Relaxed surfaces of HfGe8Si3Se24 (P1)

Miller indices refer to the conventional cell with roughly a = 13.2 Å, b = 8.2 Å, c = 9.6 Å, alpha = 90.0°, beta = 68.7°, gamma = 90.0°. A slab's termination, or an adsorbate's site, needn't be the most stable one. Unless it was free, the lattice is the bulk crystal's, which may come from another functional.

A (010) slab (16 Ge, 2 Hf, 48 Se and 6 Si atoms), relaxed in r2SCAN+rVV10 with the first 34 atoms held:
72
Lattice="9.5149 0 0 -4.7495 12.39 0 0 0 31.5279" pbc="T T F"
Se 3.475 0.088 11.767
Ge 2.381 2.193 11.762
Se -1.206 4.24 11.847
Si -2.354 6.223 11.774
Se 3.596 8.268 11.846
Ge 2.347 10.294 11.842
Se 3.531 12.333 11.881
Se 5.979 6.285 13.742
Ge 4.684 0.002 13.811
Se 5.815 2.083 13.81
Se 1.13 2.215 13.783
Si -0.023 4.184 13.811
Se 1.171 6.127 13.829
Si 4.776 8.236 13.797
Se -3.596 10.21 13.836
Se 1.049 10.303 13.816
Se 8.285 0.043 15.75
Ge 7.112 2.088 15.786
Se -1.176 4.128 15.778
Se 3.63 8.217 15.772
Se 3.668 4.168 15.897
Ge 2.419 6.173 15.858
Se -1.093 8.222 15.866
Ge -2.362 10.219 15.867
Se -1.266 12.323 15.859
Hf 0.006 0.016 17.942
Se 6.008 2.102 17.887
Se 1.251 6.188 17.915
Ge 0.035 8.218 17.945
Se -3.549 10.188 17.9
Se 1.189 2.241 17.982
Ge 4.833 4.162 17.96
Se 6.054 6.201 18.03
Se 1.22 10.273 18.005
Se 8.195 0.509 7.635
Se 3.714 4.447 7.676
Ge 2.382 6.437 7.659
Se -1.147 8.117 7.704
Ge -2.631 9.798 8.361
Ge 7.941 2.802 8.492
Se -2.123 11.961 8.6
Se 4.68 9.547 8.782
Hf 4.83 12.171 9.544
Se 5.909 2.078 9.563
Se 1.216 10.225 9.739
Se 1.016 2.207 9.791
Ge 4.784 4.116 9.775
Se 6.075 6.108 9.781
Se 1.37 6.172 9.795
Ge 0.091 8.143 9.77
Se -1.295 8.251 11.688
Se 3.578 4.214 11.8
Se 3.492 0.037 19.983
Ge 2.426 2.171 19.996
Si -2.326 6.205 20.011
Se -1.147 8.151 20.001
Se 3.775 4.105 20.071
Se -1.228 4.201 20.098
Se 3.554 8.219 20.068
Ge 2.346 10.265 20.093
Se 3.493 12.328 20.129
Ge 5.007 0.169 21.764
Si 0.261 4.358 21.808
Si 5.041 8.401 21.769
Se 1.176 2.29 22.008
Se 6.003 6.355 21.966
Se 1.001 10.337 22.044
Se -3.301 10.277 22.141
Se 1.495 6.198 22.193
Se 5.418 1.859 23.029
Se 4.536 9.385 23.705
Se -0.168 5.305 23.779
